Relaxed structures from a DFT study of the reaction N-H* + Si2Cl6 → N-Si(SiCl3)Cl2* + HCl (first ligand exchange; SiCl3 = trichlorosilyl) on Si(100)-(2×1), with one NH2 and one H on each dimer, and every NH2 on the same side of the row

They can include metastable forms, forms that only their symmetry keeps from distorting, and reference structures, such as a clean host or a free molecule. Many lattices were held, and may come from another functional. Learned potentials proposed many of the starting structures, and made any amorphous part.

A slab (5 Cl, 27 H, 4 N and 58 Si atoms), relaxed in r2SCAN+rVV10 with the first 32 atoms held:
94
Lattice="10.8715 0 0 0 10.8715 0 0 0 30" pbc="T T F"
H 0.806 0.806 6.005
H 6.239 0.804 6
H 1.912 1.912 6.005
H 7.35 1.914 6
H 3.524 3.524 6.005
H 8.957 3.522 6
H 4.63 4.63 6.005
H 10.068 4.632 6
H 0.804 6.239 6
H 6.242 6.242 6.005
H 7.348 7.348 6.005
H 1.914 7.35 6
H 3.522 8.957 6
H 8.959 8.959 6.005
H 4.632 10.068 6
H 10.066 10.066 6.005
Si 0 0 6.928
Si 5.436 0 6.928
Si 2.718 2.718 6.928
Si 8.154 2.718 6.928
Si 0 5.436 6.928
Si 5.436 5.436 6.928
Si 2.718 8.154 6.928
Si 8.154 8.154 6.928
Si 4.077 1.359 8.287
Si 9.513 1.359 8.287
Si 1.359 4.077 8.287
Si 6.795 4.077 8.287
Si 4.077 6.795 8.287
Si 9.513 6.795 8.287
Si 1.359 9.513 8.287
Si 6.795 9.513 8.287
Si 8.13 0.023 9.642
Si 5.459 2.695 9.64
Si 10.849 2.741 9.645
Si 8.179 5.411 9.64
Si 2.695 5.459 9.642
Si 0.023 8.13 9.639
Si 5.412 8.178 9.644
Si 2.738 10.852 9.642
Si 1.358 1.36 10.923
Si 4.08 4.077 10.914
Si 6.798 6.792 10.912
Si 9.511 9.509 10.913
Si 6.794 1.36 11.079
Si 9.512 4.076 11.083
Si 1.358 6.796 11.079
Si 4.072 9.517 11.081
Si 2.726 2.718 12.235
Si 5.447 5.428 12.228
Si 8.163 8.142 12.229
Si 10.87 10.862 12.233
Si 5.437 0.001 12.477
Si 8.157 2.711 12.48
Si 0.007 5.433 12.478
Si 2.716 8.153 12.48
Si 9.574 1.262 13.722
Si 4.009 1.437 13.73
Si 1.454 4.015 13.722
Si 6.728 4.147 13.725
Si 4.162 6.721 13.704
Si 9.443 6.861 13.725
Si 6.868 9.427 13.702
Si 1.278 9.581 13.731
Si 2.219 0.498 14.941
Si 0.509 2.208 14.904
Si 4.93 3.235 14.948
Si 7.638 5.951 14.929
Si 10.354 8.66 14.949
Si 3.241 4.966 14.973
Si 5.917 7.673 14.956
Si 8.622 10.348 14.974
H 2.591 0.125 16.337
H 5.314 2.855 16.345
H 8.022 5.566 16.326
H 10.734 8.276 16.346
N 0.012 2.706 16.528
H 10.165 3.427 16.515
N 5.383 8.216 16.507
N 2.966 5.541 16.592
N 8.045 10.623 16.593
H 7.226 0.341 16.688
H 2.375 6.358 16.688
H 4.867 7.555 17.076
H 6.051 8.736 17.065
H 8.725 0.004 17.3
H 2.714 4.86 17.299
Si 0.47 2.241 18.082
Cl 0.164 0.24 18.45
Cl 2.466 2.555 18.466
Cl 8.087 3.147 19.112
Cl 10.434 5.481 19.156
Si 10.052 3.511 19.541
Cl 10.41 3.109 21.497

A slab (5 Cl, 27 H, 4 N and 58 Si atoms), relaxed in r2SCAN+rVV10 with the first 32 atoms held:
94
Lattice="10.8715 0 0 0 10.8715 0 0 0 30" pbc="T T F"
H 0.806 0.806 6.005
H 6.239 0.804 6
H 1.912 1.912 6.005
H 7.35 1.914 6
H 3.524 3.524 6.005
H 8.957 3.522 6
H 4.63 4.63 6.005
H 10.068 4.632 6
H 0.804 6.239 6
H 6.242 6.242 6.005
H 7.348 7.348 6.005
H 1.914 7.35 6
H 3.522 8.957 6
H 8.959 8.959 6.005
H 4.632 10.068 6
H 10.066 10.066 6.005
Si 0 0 6.928
Si 5.436 0 6.928
Si 2.718 2.718 6.928
Si 8.154 2.718 6.928
Si 0 5.436 6.928
Si 5.436 5.436 6.928
Si 2.718 8.154 6.928
Si 8.154 8.154 6.928
Si 4.077 1.359 8.287
Si 9.513 1.359 8.287
Si 1.359 4.077 8.287
Si 6.795 4.077 8.287
Si 4.077 6.795 8.287
Si 9.513 6.795 8.287
Si 1.359 9.513 8.287
Si 6.795 9.513 8.287
Si 8.13 0.022 9.64
Si 5.446 2.697 9.644
Si 10.85 2.744 9.644
Si 8.184 5.416 9.64
Si 2.692 5.457 9.646
Si 0.023 8.119 9.637
Si 5.415 8.176 9.641
Si 2.744 10.858 9.643
Si 1.371 1.376 10.923
Si 4.06 4.07 10.931
Si 6.806 6.798 10.912
Si 9.507 9.494 10.902
Si 6.788 1.359 11.07
Si 9.522 4.088 11.083
Si 1.35 6.784 11.087
Si 4.077 9.515 11.074
Si 5.459 5.419 12.209
Si 8.153 8.156 12.249
Si 0.025 10.836 12.186
Si 2.697 2.736 12.29
Si 8.153 2.723 12.451
Si 0.002 5.432 12.52
Si 2.72 8.146 12.462
Si 5.44 10.867 12.475
Si 9.598 1.262 13.618
Si 4.013 1.425 13.727
Si 6.725 4.137 13.718
Si 4.167 6.711 13.662
Si 9.431 6.872 13.749
Si 6.864 9.445 13.74
Si 1.293 9.575 13.713
Si 1.425 4.027 13.834
Si 2.212 0.499 14.924
Si 0.455 2.162 14.93
Si 4.928 3.224 14.931
Si 7.623 5.941 14.938
Si 5.914 7.636 14.942
Si 10.367 8.675 14.941
Si 8.682 10.401 14.923
Si 3.263 4.994 14.987
H 2.559 0.119 16.33
H 5.32 2.845 16.326
H 7.941 5.581 16.352
H 10.729 8.343 16.354
N 10.597 2.333 16.52
N 2.986 5.713 16.527
N 8.443 0.136 16.56
N 5.389 7.907 16.59
H 7.637 0.736 16.707
H 9.884 1.598 16.663
H 4.736 8.666 16.746
H 3.717 6.348 16.84
H 2.622 5.169 17.297
H 6.106 7.933 17.305
H 8.486 10.335 17.317
Cl 10.685 5.276 17.521
Si 0.006 3.269 17.885
Cl 1.906 3.017 18.645
Cl 7.438 2.978 18.744
Si 9.315 2.702 19.516
Cl 9.503 0.739 20.058
Cl 9.523 3.86 21.175

A slab (5 Cl, 27 H, 4 N and 58 Si atoms), relaxed in r2SCAN+rVV10 with the first 32 atoms held:
94
Lattice="10.8715 0 0 0 10.8715 0 0 0 30" pbc="T T F"
H 0.806 0.806 6.006
H 6.239 0.804 6
H 1.912 1.912 6.006
H 7.35 1.914 6
H 3.524 3.524 6.006
H 8.957 3.522 6
H 4.63 4.63 6.006
H 10.068 4.632 6
H 0.804 6.239 6
H 6.242 6.242 6.006
H 7.348 7.348 6.006
H 1.914 7.35 6
H 3.522 8.957 6
H 8.959 8.959 6.006
H 4.632 10.068 6
H 10.066 10.066 6.006
Si 0 0 6.928
Si 5.436 0 6.928
Si 2.718 2.718 6.928
Si 8.154 2.718 6.928
Si 0 5.436 6.928
Si 5.436 5.436 6.928
Si 2.718 8.154 6.928
Si 8.154 8.154 6.928
Si 4.077 1.359 8.287
Si 9.513 1.359 8.287
Si 1.359 4.077 8.287
Si 6.795 4.077 8.287
Si 4.077 6.795 8.287
Si 9.513 6.795 8.287
Si 1.359 9.513 8.287
Si 6.795 9.513 8.287
Si 8.131 0.022 9.64
Si 5.447 2.698 9.644
Si 10.851 2.744 9.644
Si 8.183 5.417 9.642
Si 2.693 5.457 9.646
Si 0.024 8.12 9.638
Si 5.416 8.176 9.643
Si 2.744 10.855 9.643
Si 1.37 1.373 10.92
Si 4.062 4.073 10.933
Si 6.803 6.797 10.917
Si 9.508 9.496 10.904
Si 6.79 1.361 11.071
Si 9.525 4.089 11.084
Si 1.352 6.785 11.087
Si 4.077 9.513 11.077
Si 5.451 5.425 12.22
Si 8.156 8.154 12.249
Si 0.023 10.84 12.19
Si 2.695 2.736 12.283
Si 8.157 2.724 12.452
Si 0.008 5.431 12.519
Si 2.722 8.141 12.466
Si 5.441 10.869 12.474
Si 9.601 1.267 13.629
Si 4.009 1.425 13.723
Si 6.738 4.148 13.717
Si 4.177 6.728 13.688
Si 9.433 6.867 13.748
Si 6.874 9.453 13.737
Si 1.294 9.576 13.71
Si 1.437 4.029 13.83
Si 2.214 0.497 14.924
Si 0.466 2.169 14.928
Si 4.953 3.21 14.927
Si 7.623 5.95 14.945
Si 10.365 8.677 14.937
Si 8.684 10.408 14.933
Si 3.31 4.968 14.988
Si 5.935 7.674 14.962
H 2.564 0.119 16.33
H 5.324 2.83 16.327
H 7.956 5.574 16.349
H 10.742 8.34 16.346
N 10.634 2.349 16.53
N 8.449 0.143 16.568
N 3.229 5.534 16.631
N 5.589 8.148 16.596
H 7.712 0.835 16.674
H 9.967 1.582 16.712
H 5.168 9.058 16.739
H 2.624 6.329 16.801
H 5.111 7.456 17.162
H 8.326 10.315 17.293
H 3.051 4.842 17.35
Cl 10.793 5.333 17.358
Si 0.012 3.344 17.859
Cl 7.396 3.163 18.557
Cl 1.846 3.061 18.768
Si 9.227 2.922 19.439
Cl 9.367 1 20.113
Cl 9.376 4.195 21.018

A slab (5 Cl, 27 H, 4 N and 58 Si atoms), relaxed in r2SCAN+rVV10 with the first 32 atoms held:
94
Lattice="10.8715 0 0 0 10.8715 0 0 0 30" pbc="T T F"
H 0.806 0.806 6.006
H 6.239 0.804 6
H 1.912 1.912 6.006
H 7.35 1.914 6
H 3.524 3.524 6.006
H 8.957 3.522 6
H 4.63 4.63 6.006
H 10.068 4.632 6
H 0.804 6.239 6
H 6.242 6.242 6.006
H 7.348 7.348 6.006
H 1.914 7.35 6
H 3.522 8.957 6
H 8.959 8.959 6.006
H 4.632 10.068 6
H 10.066 10.066 6.006
Si 0 0 6.928
Si 5.436 0 6.928
Si 2.718 2.718 6.928
Si 8.154 2.718 6.928
Si 0 5.436 6.928
Si 5.436 5.436 6.928
Si 2.718 8.154 6.928
Si 8.154 8.154 6.928
Si 4.077 1.359 8.287
Si 9.513 1.359 8.287
Si 1.359 4.077 8.287
Si 6.795 4.077 8.287
Si 4.077 6.795 8.287
Si 9.513 6.795 8.287
Si 1.359 9.513 8.287
Si 6.795 9.513 8.287
Si 8.132 0.026 9.645
Si 5.469 2.694 9.639
Si 10.846 2.739 9.643
Si 8.174 5.407 9.642
Si 2.696 5.46 9.64
Si 0.019 8.143 9.644
Si 5.414 8.175 9.642
Si 2.735 10.846 9.642
Si 1.345 1.349 10.92
Si 4.092 4.081 10.903
Si 6.792 6.787 10.916
Si 9.514 9.527 10.931
Si 6.805 1.366 11.087
Si 9.501 4.064 11.083
Si 1.357 6.802 11.07
Si 4.076 9.512 11.076
Si 2.747 2.697 12.192
Si 5.435 5.433 12.245
Si 8.162 8.14 12.22
Si 10.852 0.022 12.28
Si 8.159 2.71 12.518
Si 10.867 5.434 12.451
Si 2.719 8.15 12.473
Si 5.447 10.867 12.465
Si 1.448 3.99 13.632
Si 4.015 1.424 13.708
Si 6.721 4.158 13.745
Si 4.133 6.714 13.732
Si 9.441 6.853 13.714
Si 6.86 9.413 13.691
Si 1.292 9.582 13.72
Si 9.56 1.278 13.829
Si 2.221 0.504 14.922
Si 0.547 2.25 14.929
Si 4.914 3.226 14.934
Si 3.182 4.904 14.934
Si 7.639 5.967 14.942
Si 10.382 8.637 14.925
Si 5.913 7.651 14.958
Si 8.623 10.276 14.989
H 2.597 0.148 16.327
H 5.253 2.85 16.342
H 8.013 5.634 16.346
H 10.764 8.265 16.324
N 0.361 2.94 16.537
N 2.573 5.143 16.567
N 5.436 7.974 16.596
N 8.062 10.348 16.634
H 1.134 3.596 16.73
H 1.863 5.865 16.663
H 4.535 8.413 16.741
H 7.263 0.075 16.81
H 6.134 8.432 17.173
Cl 8.234 2.785 17.312
H 3.272 5.297 17.286
H 8.756 10.527 17.353
Si 10.213 2.707 17.85
Cl 10.414 6.207 18.529
Cl 10.485 0.889 18.794
Si 10.598 4.376 19.426
Cl 1.621 4.212 20.167
Cl 9.267 4.258 20.959
